Relaxed structures: P63/mmc Ti(0001) on P-6m2 TaN(11-20)

2 cells of Ti(0001) on 1 of TaN(11-20), with [11-20] along [0001]; the film is strained by +0.0% and −1.7% in the plane and +0.6% along its normal. The learned potential PET-MAD placed the film on the substrate, for up to three pairs of terminations. DFT then relaxed up to 6 Å on each side of the interface, with the rest of the substrate held and the rest of the film rigid, and the same atoms of each slab alone.

The interface (8 N, 8 Ta and 10 Ti atoms), relaxed in r2SCAN+rVV10:
26
Lattice="2.8808 0 0 0 5.0758 0 0 0 34.56" pbc="T T F"
Ta 0.004 2.41 6.643
N 1.445 0.935 6.687
Ta 0.005 0.008 7.968
N 1.442 3.382 7.991
N 1.44 0.844 9.5
Ta 0.003 2.537 9.483
Ta 0.002 0 10.935
N 1.44 3.395 10.94
N 1.441 0.855 12.402
Ta 0.001 2.546 12.418
Ta 0.001 0.005 13.85
N 1.441 3.382 13.883
N 1.441 0.862 15.299
Ta 0.001 2.546 15.391
Ta 0.001 5.046 16.708
N 1.441 3.371 16.959
Ti 0.001 2.327 18.311
Ti 1.441 4.695 19.022
Ti 1.44 1.579 20.941
Ti 0 4.029 21.222
Ti 0 2.387 23.398
Ti 1.44 4.925 23.398
Ti 1.435 1.502 25.771
Ti 2.875 4.04 25.771
Ti 2.873 2.373 27.952
Ti 1.433 4.911 27.952

The slab of P-6m2 TaN(11-20) alone (8 N and 8 Ta atoms), relaxed in r2SCAN+rVV10:
16
Lattice="2.8808 0 0 0 5.0758 0 0 0 24" pbc="T T F"
N 1.445 0.935 7.012
Ta 0.004 2.41 6.968
Ta 0.005 0.008 8.293
N 1.442 3.382 8.316
N 1.44 0.844 9.825
Ta 0.003 2.537 9.809
Ta 0.002 0 11.261
N 1.44 3.395 11.266
N 1.441 0.852 12.729
Ta 0.001 2.54 12.738
Ta 0.001 0.009 14.198
N 1.441 3.378 14.192
N 1.441 0.87 15.691
Ta 0.001 2.554 15.694
N 1.441 3.518 16.975
Ta 0.001 4.975 17.048

The strained slab of P63/mmc Ti(0001) alone (10 Ti atoms), relaxed in r2SCAN+rVV10:
10
Lattice="2.8808 0 0 0 5.0758 0 0 0 22.4" pbc="T T F"
Ti 0.008 2.438 6.674
Ti 1.447 4.977 6.673
Ti 1.448 1.569 8.834
Ti 0.006 4.107 8.834
Ti 0.01 2.464 11.199
Ti 1.45 5.002 11.199
Ti 1.445 1.579 13.573
Ti 0.004 4.117 13.573
Ti 0.003 2.45 15.753
Ti 1.443 4.988 15.753
